Relaxed structures from a DFT study of SiCH2CHCH2 adsorbed on Co/Si-terminated CoSi(100)

They can include metastable forms and reference structures, such as a clean host or a free molecule. Learned potentials proposed many of the starting structures, and made any amorphous part.

A slab (C3Co48H5Si49), relaxed in rev-vdW-DF2 with the first 48 atoms held:
105
Lattice="12.4992 0 0 -3.1248 9.3744 0 0 0 25" pbc="T T F"
Co 0 2.219 6
Co 6.25 2.219 6
Co 3.125 5.344 6
Co 9.374 5.344 6
Co 0 8.469 6
Co 6.25 8.469 6
Si 0.983 0 6.055
Si 7.232 0 6.055
Si 4.107 3.125 6.055
Si 10.357 3.125 6.055
Si 0.983 6.25 6.055
Si 7.232 6.25 6.055
Si 4.687 0.58 6.874
Si 10.937 0.58 6.874
Co 2.468 1.562 6.929
Co 8.718 1.562 6.929
Si 1.562 3.704 6.874
Si 7.812 3.704 6.874
Co -0.657 4.687 6.929
Co 5.593 4.687 6.929
Si -1.562 6.829 6.874
Si 4.687 6.829 6.874
Co 2.468 7.812 6.929
Co 8.718 7.812 6.929
Co 4.687 2.468 8.21
Co 10.937 2.468 8.21
Co 1.562 5.593 8.21
Co 7.812 5.593 8.21
Co -1.562 8.718 8.21
Co 4.687 8.718 8.21
Si 0.58 1.562 8.264
Si 6.829 1.562 8.264
Si 3.704 4.687 8.264
Si 9.954 4.687 8.264
Si 0.58 7.812 8.264
Si 6.829 7.812 8.264
Co 5.344 0 9.139
Co 11.594 0 9.139
Si 3.125 0.983 9.084
Si 9.374 0.983 9.084
Co 2.219 3.125 9.139
Co 8.469 3.125 9.139
Si 0 4.107 9.084
Si 6.25 4.107 9.084
Co -0.906 6.25 9.139
Co 5.344 6.25 9.139
Si 3.125 7.232 9.084
Si 9.374 7.232 9.084
Co 0.025 2.223 10.405
Co 6.259 2.222 10.423
Co 3.13 5.337 10.429
Co 9.389 5.366 10.421
Co 0.019 8.466 10.421
Co 6.252 8.458 10.419
Si 0.991 0.011 10.484
Si 4.109 3.126 10.505
Si 10.36 3.135 10.469
Si 0.978 6.238 10.506
Si 7.231 6.257 10.493
Si 4.101 9.372 10.499
Si 10.939 0.534 11.293
Si 4.699 0.573 11.304
Co 2.5 1.539 11.306
Co 8.715 1.552 11.311
Si 1.552 3.687 11.322
Si 7.828 3.7 11.31
Co 5.619 4.653 11.329
Si -1.534 6.841 11.296
Si 4.691 6.806 11.304
Co 2.48 7.778 11.316
Co 8.718 7.827 11.347
Co -0.655 4.652 11.359
Co 11.002 2.376 12.523
Co 4.764 2.494 12.629
Co 1.586 5.598 12.626
Co 7.842 5.631 12.607
Co 4.727 8.716 12.614
Co -1.509 8.763 12.599
Si 0.616 1.537 12.829
Si 3.722 4.667 12.849
Si 9.96 4.761 12.774
Si 6.895 1.571 12.891
Si 0.61 7.807 12.867
Si 6.86 7.789 12.864
Si 9.398 0.909 13.443
Co 2.204 3.065 13.414
Co -0.934 6.241 13.405
Co 5.339 6.185 13.412
Co 2.229 9.331 13.393
Si 3.234 0.959 13.473
Co 8.592 3.085 13.466
Si 6.393 4.074 13.507
Si 3.212 7.177 13.47
Si 9.469 7.225 13.452
Si 0.051 4.068 13.612
Co 8.454 9.335 13.616
Si 10.549 2.983 14.679
C 11.974 0.709 15.591
H 0.543 0.955 15.578
C 8.508 8.714 15.613
H 9.296 7.994 15.858
H 7.512 8.413 15.952
C 11.095 1.799 16.121
H 10.165 1.401 16.558
H 11.618 2.389 16.889

A slab (C3Co48H5Si49), relaxed in rev-vdW-DF2 with the first 48 atoms held:
105
Lattice="12.4992 0 0 -3.1248 9.3744 0 0 0 25" pbc="T T F"
Co 0 2.219 6
Co 6.25 2.219 6
Co 3.125 5.344 6
Co 9.374 5.344 6
Co 0 8.469 6
Co 6.25 8.469 6
Si 0.983 0 6.055
Si 7.232 0 6.055
Si 4.107 3.125 6.055
Si 10.357 3.125 6.055
Si 0.983 6.25 6.055
Si 7.232 6.25 6.055
Si 4.687 0.58 6.874
Si 10.937 0.58 6.874
Co 2.468 1.562 6.929
Co 8.718 1.562 6.929
Si 1.562 3.704 6.874
Si 7.812 3.704 6.874
Co -0.657 4.687 6.929
Co 5.593 4.687 6.929
Si -1.562 6.829 6.874
Si 4.687 6.829 6.874
Co 2.468 7.812 6.929
Co 8.718 7.812 6.929
Co 4.687 2.468 8.21
Co 10.937 2.468 8.21
Co 1.562 5.593 8.21
Co 7.812 5.593 8.21
Co -1.562 8.718 8.21
Co 4.687 8.718 8.21
Si 0.58 1.562 8.264
Si 6.829 1.562 8.264
Si 3.704 4.687 8.264
Si 9.954 4.687 8.264
Si 0.58 7.812 8.264
Si 6.829 7.812 8.264
Co 5.344 0 9.139
Co 11.594 0 9.139
Si 3.125 0.983 9.084
Si 9.374 0.983 9.084
Co 2.219 3.125 9.139
Co 8.469 3.125 9.139
Si 0 4.107 9.084
Si 6.25 4.107 9.084
Co -0.906 6.25 9.139
Co 5.344 6.25 9.139
Si 3.125 7.232 9.084
Si 9.374 7.232 9.084
Co 0.009 2.224 10.423
Co 6.274 2.219 10.408
Co 9.38 5.337 10.432
Co 3.139 5.363 10.419
Co 0.001 8.454 10.42
Co 6.267 8.467 10.424
Si 0.977 -0.001 10.498
Si 7.24 0.011 10.484
Si 4.112 3.132 10.469
Si 10.359 3.126 10.505
Si 7.228 6.241 10.506
Si 0.983 6.252 10.488
Si 4.691 0.531 11.287
Si 10.949 0.577 11.303
Co 8.748 1.54 11.311
Co 2.464 1.558 11.305
Si 1.58 3.699 11.316
Si 7.8 3.684 11.324
Co -0.629 4.654 11.333
Si -1.559 6.807 11.306
Si 4.713 6.844 11.292
Co 2.471 7.822 11.341
Co 8.732 7.781 11.317
Co 5.595 4.652 11.354
Co 4.752 2.366 12.531
Co 11.013 2.498 12.632
Co 1.59 5.629 12.607
Co 7.835 5.599 12.624
Co -1.521 8.726 12.619
Co 4.728 8.772 12.604
Si 6.855 1.528 12.839
Si 9.967 4.665 12.842
Si 3.709 4.758 12.765
Si 0.599 7.775 12.829
Si 0.647 1.578 12.898
Si 6.857 7.812 12.871
Si 3.147 0.918 13.428
Co 8.447 3.062 13.422
Co -0.916 6.183 13.421
Co 5.314 6.247 13.393
Co 8.479 9.335 13.391
Si 9.488 0.957 13.473
Co 2.356 3.079 13.484
Si 0.147 4.071 13.515
Si 3.226 7.215 13.455
Si 9.459 7.181 13.472
Si 6.294 4.081 13.604
Co 2.164 9.291 13.636
Si 4.322 3.024 14.696
C 4.715 0.385 15.646
C 2.58 8.744 15.59
H 3.616 9.006 15.824
H 3.693 0.05 15.865
H 2.289 7.733 15.893
C 5.007 1.8 16.045
H 6.092 1.983 16.109
H 4.549 2.038 17.018

A slab (C3Co48H5Si49), relaxed in rev-vdW-DF2 with the first 48 atoms held:
105
Lattice="12.4992 0 0 -3.1248 9.3744 0 0 0 25" pbc="T T F"
Co 0 2.219 6
Co 6.25 2.219 6
Co 3.125 5.344 6
Co 9.374 5.344 6
Co 0 8.469 6
Co 6.25 8.469 6
Si 0.983 0 6.055
Si 7.232 0 6.055
Si 4.107 3.125 6.055
Si 10.357 3.125 6.055
Si 0.983 6.25 6.055
Si 7.232 6.25 6.055
Si 4.687 0.58 6.874
Si 10.937 0.58 6.874
Co 2.468 1.562 6.929
Co 8.718 1.562 6.929
Si 1.562 3.704 6.874
Si 7.812 3.704 6.874
Co -0.657 4.687 6.929
Co 5.593 4.687 6.929
Si -1.562 6.829 6.874
Si 4.687 6.829 6.874
Co 2.468 7.812 6.929
Co 8.718 7.812 6.929
Co 4.687 2.468 8.21
Co 10.937 2.468 8.21
Co 1.562 5.593 8.21
Co 7.812 5.593 8.21
Co -1.562 8.718 8.21
Co 4.687 8.718 8.21
Si 0.58 1.562 8.264
Si 6.829 1.562 8.264
Si 3.704 4.687 8.264
Si 9.954 4.687 8.264
Si 0.58 7.812 8.264
Si 6.829 7.812 8.264
Co 5.344 0 9.139
Co 11.594 0 9.139
Si 3.125 0.983 9.084
Si 9.374 0.983 9.084
Co 2.219 3.125 9.139
Co 8.469 3.125 9.139
Si 0 4.107 9.084
Si 6.25 4.107 9.084
Co -0.906 6.25 9.139
Co 5.344 6.25 9.139
Si 3.125 7.232 9.084
Si 9.374 7.232 9.084
Co 0.007 2.223 10.428
Co 6.256 2.212 10.424
Co 3.152 5.336 10.407
Co 9.382 5.343 10.422
Si 1.001 6.231 10.44
Co 0.005 8.457 10.436
Co 6.259 8.468 10.428
Si 0.987 0.005 10.524
Si 7.23 0.006 10.493
Si 4.113 3.119 10.482
Si 10.352 3.13 10.499
Si 7.233 6.253 10.494
Si 10.936 0.579 11.303
Co 8.725 1.536 11.311
Si 1.564 3.696 11.267
Si 7.812 3.692 11.303
Co -0.673 4.711 11.331
Co 5.617 4.665 11.307
Si -1.57 6.83 11.324
Si 4.702 6.826 11.302
Co 2.515 7.788 11.281
Co 8.739 7.799 11.298
Si 4.662 0.559 11.359
Co 2.472 1.546 11.35
Co 4.74 2.508 12.597
Co 10.974 2.497 12.619
Co 1.616 5.594 12.554
Co 7.866 5.621 12.62
Si 0.649 7.639 12.61
Co 4.713 8.745 12.622
Co -1.485 8.68 12.713
Si 6.824 1.514 12.847
Si 3.75 4.714 12.831
Si 6.853 7.822 12.844
Si 0.622 1.563 12.883
Si 9.978 4.668 12.853
Co 8.441 3.069 13.402
Co 2.167 3.225 13.394
Si 0.076 4.053 13.423
Co 5.351 6.211 13.402
Si 9.406 7.213 13.439
Co 8.454 9.342 13.412
Si 9.462 0.952 13.471
Si 6.344 4.073 13.474
Si 3.222 7.184 13.489
Co 2.14 9.245 13.505
Si 3.164 1.297 13.636
Co -0.903 6.136 13.65
Si 0.08 8.642 14.586
C -1.609 5.656 15.606
H 10.83 4.568 15.679
H 0.533 5.72 15.827
C -0.384 6.31 15.752
H 9.971 6.175 15.899
C -0.28 7.742 16.205
H -1.229 8.116 16.618
H 0.523 7.896 16.94

A slab (C3Co48H5Si49), relaxed in rev-vdW-DF2 with the first 48 atoms held:
105
Lattice="12.4992 0 0 -3.1248 9.3744 0 0 0 25" pbc="T T F"
Co 0 2.219 6
Co 6.25 2.219 6
Co 3.125 5.344 6
Co 9.374 5.344 6
Co 0 8.469 6
Co 6.25 8.469 6
Si 0.983 0 6.055
Si 7.232 0 6.055
Si 4.107 3.125 6.055
Si 10.357 3.125 6.055
Si 0.983 6.25 6.055
Si 7.232 6.25 6.055
Si 4.687 0.58 6.874
Si 10.937 0.58 6.874
Co 2.468 1.562 6.929
Co 8.718 1.562 6.929
Si 1.562 3.704 6.874
Si 7.812 3.704 6.874
Co -0.657 4.687 6.929
Co 5.593 4.687 6.929
Si -1.562 6.829 6.874
Si 4.687 6.829 6.874
Co 2.468 7.812 6.929
Co 8.718 7.812 6.929
Co 4.687 2.468 8.21
Co 10.937 2.468 8.21
Co 1.562 5.593 8.21
Co 7.812 5.593 8.21
Co -1.562 8.718 8.21
Co 4.687 8.718 8.21
Si 0.58 1.562 8.264
Si 6.829 1.562 8.264
Si 3.704 4.687 8.264
Si 9.954 4.687 8.264
Si 0.58 7.812 8.264
Si 6.829 7.812 8.264
Co 5.344 0 9.139
Co 11.594 0 9.139
Si 3.125 0.983 9.084
Si 9.374 0.983 9.084
Co 2.219 3.125 9.139
Co 8.469 3.125 9.139
Si 0 4.107 9.084
Si 6.25 4.107 9.084
Co -0.906 6.25 9.139
Co 5.344 6.25 9.139
Si 3.125 7.232 9.084
Si 9.374 7.232 9.084
Co 0.006 2.224 10.43
Co 6.255 2.211 10.427
Co 3.154 5.337 10.404
Co 9.377 5.34 10.426
Si 1.002 6.232 10.438
Co 0.008 8.458 10.431
Co 6.26 8.47 10.429
Si 0.987 0.007 10.519
Si 7.23 0.007 10.495
Si 4.112 3.118 10.483
Si 10.353 3.129 10.5
Si 7.231 6.253 10.496
Si 10.938 0.585 11.305
Co 2.471 1.545 11.347
Co 8.727 1.539 11.315
Si 1.567 3.696 11.264
Si 7.809 3.692 11.306
Co -0.671 4.712 11.331
Co 5.614 4.663 11.307
Si -1.575 6.828 11.31
Si 4.702 6.827 11.303
Co 2.514 7.788 11.288
Co 8.737 7.801 11.297
Si 4.662 0.557 11.364
Co 1.619 5.596 12.548
Co 4.732 2.505 12.6
Co 10.975 2.51 12.628
Co 7.861 5.625 12.625
Si 0.647 7.639 12.606
Co 4.713 8.747 12.625
Co -1.485 8.669 12.691
Si 6.819 1.513 12.848
Si 3.749 4.714 12.837
Si 9.967 4.673 12.838
Si 6.853 7.826 12.849
Si 0.622 1.566 12.887
Co 8.438 3.07 13.409
Co 2.161 3.223 13.393
Si 0.073 4.078 13.428
Co 5.353 6.211 13.401
Si 9.4 7.22 13.443
Co 8.458 9.347 13.413
Si 9.465 0.955 13.473
Si 6.338 4.07 13.474
Si 3.229 7.181 13.496
Co 2.14 9.238 13.521
Si 3.152 1.276 13.63
Co -0.923 6.174 13.647
Si 0.067 8.616 14.594
C -0.564 5.281 15.52
H -1.106 4.353 15.736
C -1.272 6.502 15.681
H 0.491 5.262 15.811
H 10.163 6.432 15.928
C -0.573 7.755 16.161
H -1.267 8.441 16.67
H 0.258 7.53 16.848

A slab (C3Co48H5Si49), relaxed in rev-vdW-DF2 with the first 48 atoms held:
105
Lattice="12.4992 0 0 -3.1248 9.3744 0 0 0 25" pbc="T T F"
Co 0 2.219 6
Co 6.25 2.219 6
Co 3.125 5.344 6
Co 9.374 5.344 6
Co 0 8.469 6
Co 6.25 8.469 6
Si 0.983 0 6.055
Si 7.232 0 6.055
Si 4.107 3.125 6.055
Si 10.357 3.125 6.055
Si 0.983 6.25 6.055
Si 7.232 6.25 6.055
Si 4.687 0.58 6.874
Si 10.937 0.58 6.874
Co 2.468 1.562 6.929
Co 8.718 1.562 6.929
Si 1.562 3.704 6.874
Si 7.812 3.704 6.874
Co -0.657 4.687 6.929
Co 5.593 4.687 6.929
Si -1.562 6.829 6.874
Si 4.687 6.829 6.874
Co 2.468 7.812 6.929
Co 8.718 7.812 6.929
Co 4.687 2.468 8.21
Co 10.937 2.468 8.21
Co 1.562 5.593 8.21
Co 7.812 5.593 8.21
Co -1.562 8.718 8.21
Co 4.687 8.718 8.21
Si 0.58 1.562 8.264
Si 6.829 1.562 8.264
Si 3.704 4.687 8.264
Si 9.954 4.687 8.264
Si 0.58 7.812 8.264
Si 6.829 7.812 8.264
Co 5.344 0 9.139
Co 11.594 0 9.139
Si 3.125 0.983 9.084
Si 9.374 0.983 9.084
Co 2.219 3.125 9.139
Co 8.469 3.125 9.139
Si 0 4.107 9.084
Si 6.25 4.107 9.084
Co -0.906 6.25 9.139
Co 5.344 6.25 9.139
Si 3.125 7.232 9.084
Si 9.374 7.232 9.084
Co 0.02 2.217 10.428
Co 6.264 2.219 10.427
Co 3.137 5.35 10.432
Co 9.383 5.337 10.421
Co 0.013 8.474 10.418
Co 6.261 8.464 10.421
Si 0.981 0.004 10.495
Si 4.109 3.149 10.46
Si 10.362 3.119 10.492
Si 0.989 6.255 10.496
Si 7.229 6.251 10.494
Si 4.114 9.372 10.492
Si 4.698 0.573 11.291
Si 10.949 0.567 11.303
Co 8.761 1.534 11.305
Si 1.596 3.69 11.332
Si 7.817 3.696 11.305
Co -0.637 4.657 11.293
Co 5.608 4.665 11.316
Si -1.557 6.803 11.293
Si 4.684 6.821 11.315
Co 2.467 7.813 11.347
Co 8.733 7.784 11.309
Co 2.465 1.573 11.352
Co 4.752 2.486 12.568
Co 11.004 2.493 12.624
Co 1.609 5.581 12.62
Co 7.854 5.616 12.605
Co -1.539 8.685 12.599
Co 4.724 8.731 12.614
Si 6.913 1.535 12.816
Si 9.977 4.678 12.84
Si 6.854 7.799 12.85
Si 0.617 1.546 12.876
Si 3.732 4.666 12.858
Si 0.64 7.751 12.878
Si 3.107 0.787 13.408
Co 8.466 3.071 13.401
Si 0.077 4.066 13.418
Co -0.906 6.179 13.403
Co 5.321 6.204 13.416
Co 8.462 9.323 13.401
Co 5.338 0.004 13.482
Si 9.477 0.948 13.484
Si 6.35 4.083 13.503
Si 3.206 7.217 13.537
Si 9.455 7.171 13.472
Co 2.334 2.963 13.659
Si 4.843 1.816 14.696
C 1.638 2.952 15.625
H 3.021 4.599 15.638
C 2.929 3.508 15.651
H 0.784 3.615 15.797
H 1.478 1.927 15.973
C 4.121 2.762 16.192
H 4.878 3.438 16.613
H 3.839 2.029 16.964
